Relaxed crystal structures

AlPS4 (I-4), relaxed in HSE06:
{"group": "I-4", "cell": {"a": 5.645, "c": 8.698}, "sites": [["Al", "2a", 0, 0, 0], ["P", "2c", 0, 0.5, 0.25], ["S", "8g", 0.2158, 0.2791, 0.1262]]}

CuAlCl4 (I-4), relaxed in HSE06:
{"group": "I-4", "cell": {"a": 5.784, "c": 9.975}, "sites": [["Al", "2a", 0, 0, 0], ["Cu", "2c", 0, 0.5, 0.25], ["Cl", "8g", 0.2077, 0.2272, 0.1214]]}

CuAlI4 (I-4), relaxed in HSE06:
{"group": "I-4", "cell": {"a": 6.61, "c": 11.306}, "sites": [["Al", "2a", 0, 0, 0], ["Cu", "2c", 0, 0.5, 0.25], ["I", "8g", 0.216, 0.2377, 0.1257]]}

CuGaI4 (I-4), relaxed in HSE06:
{"group": "I-4", "cell": {"a": 6.546, "c": 11.319}, "sites": [["Ga", "2a", 0, 0, 0], ["Cu", "2c", 0, 0.5, 0.25], ["I", "8g", 0.2222, 0.2387, 0.1273]]}

InAlI4 (I-4), relaxed in HSE06:
{"group": "I-4", "cell": {"a": 8.592, "c": 8.363}, "sites": [["Al", "2a", 0, 0, 0], ["In", "2c", 0, 0.5, 0.25], ["I", "8g", 0.1967, 0.1483, 0.1694]]}

AuAlI4 (I-4), relaxed in HSE06:
{"group": "I-4", "cell": {"a": 6.585, "c": 11.651}, "sites": [["Al", "2a", 0, 0, 0], ["Au", "2c", 0, 0.5, 0.25], ["I", "8g", 0.2331, 0.2225, 0.122]]}

CuInI4 (I-4), relaxed in HSE06:
{"group": "I-4", "cell": {"a": 6.628, "c": 11.796}, "sites": [["In", "2a", 0, 0, 0], ["Cu", "2c", 0, 0.5, 0.25], ["I", "8g", 0.2304, 0.254, 0.1307]]}

CuBF4 (I-4), relaxed in HSE06:
{"group": "I-4", "cell": {"a": 5.713, "c": 6.003}, "sites": [["B", "2a", 0, 0, 0], ["Cu", "2c", 0, 0.5, 0.25], ["F", "8g", 0.114, 0.165, 0.1335]]}

CuAlI4 (P-42c), relaxed in HSE06:
{"group": "P-42c", "cell": {"a": 6.413, "c": 11.383}, "sites": [["Cu", "2e", 0, 0, 0], ["Al", "2b", 0.5, 0, 0.25], ["I", "8n", 0.2667, 0.2311, 0.1228]]}

CuAlI4 (I222), relaxed in HSE06:
{"group": "I222", "cell": {"a": 6.463, "b": 6.954, "c": 12.52}, "sites": [["Al", "2a", 0, 0, 0], ["Cu", "2b", 0.5, 0, 0], ["I", "8k", 0.2633, 0.2923, 0.3844]]}
